Relaxed structures: HfPdCuIn

In HfPdCuIn, every Pd atom was replaced by Ni, Pt or Au. Each began in the structure of HfPdCuIn, and the atoms and the lattice relaxed within its symmetry.

HfPdCuIn (F-43m), relaxed in mBEEF (VASP):
{"group": "F-43m", "cell": {"a": 6.422}, "sites": [["Cu", "4d", 0.25, 0.25, 0.75], ["Hf", "4a", 0, 0, 0], ["In", "4b", 0, 0, 0.5], ["Pd", "4c", 0.25, 0.25, 0.25]]}

HfNiCuIn (F-43m), relaxed in LDA (Quantum ESPRESSO):
{"group": "F-43m", "cell": {"a": 6.177}, "sites": [["Cu", "4d", 0.25, 0.25, 0.75], ["Hf", "4a", 0, 0, 0], ["In", "4b", 0, 0, 0.5], ["Ni", "4c", 0.25, 0.25, 0.25]]}

HfNiCuIn (F-43m), relaxed in mBEEF (VASP):
{"group": "F-43m", "cell": {"a": 6.253}, "sites": [["Cu", "4d", 0.25, 0.25, 0.75], ["Hf", "4a", 0, 0, 0], ["In", "4b", 0, 0, 0.5], ["Ni", "4c", 0.25, 0.25, 0.25]]}

HfPtCuIn (F-43m), relaxed in LDA (Quantum ESPRESSO):
{"group": "F-43m", "cell": {"a": 6.374}, "sites": [["Cu", "4d", 0.25, 0.25, 0.75], ["Hf", "4a", 0, 0, 0], ["In", "4b", 0, 0, 0.5], ["Pt", "4c", 0.25, 0.25, 0.25]]}

HfPtCuIn (F-43m), relaxed in mBEEF (VASP):
{"group": "F-43m", "cell": {"a": 6.424}, "sites": [["Cu", "4d", 0.25, 0.25, 0.75], ["Hf", "4a", 0, 0, 0], ["In", "4b", 0, 0, 0.5], ["Pt", "4c", 0.25, 0.25, 0.25]]}

HfAuCuIn (F-43m), relaxed in LDA (Quantum ESPRESSO):
{"group": "F-43m", "cell": {"a": 6.456}, "sites": [["Au", "4c", 0.25, 0.25, 0.25], ["Cu", "4d", 0.25, 0.25, 0.75], ["Hf", "4a", 0, 0, 0], ["In", "4b", 0, 0, 0.5]]}

HfAuCuIn (F-43m), relaxed in mBEEF (VASP):
{"group": "F-43m", "cell": {"a": 6.518}, "sites": [["Au", "4c", 0.25, 0.25, 0.25], ["Cu", "4d", 0.25, 0.25, 0.75], ["Hf", "4a", 0, 0, 0], ["In", "4b", 0, 0, 0.5]]}

HfAuCuIn (F-43m), held on the lattice of HfPdCuIn, relaxed in LDA (Quantum ESPRESSO):
{"group": "F-43m", "cell": {"a": 6.348}, "sites": [["Au", "4c", 0.25, 0.25, 0.25], ["Cu", "4d", 0.25, 0.25, 0.75], ["Hf", "4a", 0, 0, 0], ["In", "4b", 0, 0, 0.5]]}

HfAuCuIn (F-43m), held on the lattice of HfPdCuIn, relaxed in mBEEF (VASP):
{"group": "F-43m", "cell": {"a": 6.422}, "sites": [["Au", "4c", 0.25, 0.25, 0.25], ["Cu", "4d", 0.25, 0.25, 0.75], ["Hf", "4a", 0, 0, 0], ["In", "4b", 0, 0, 0.5]]}
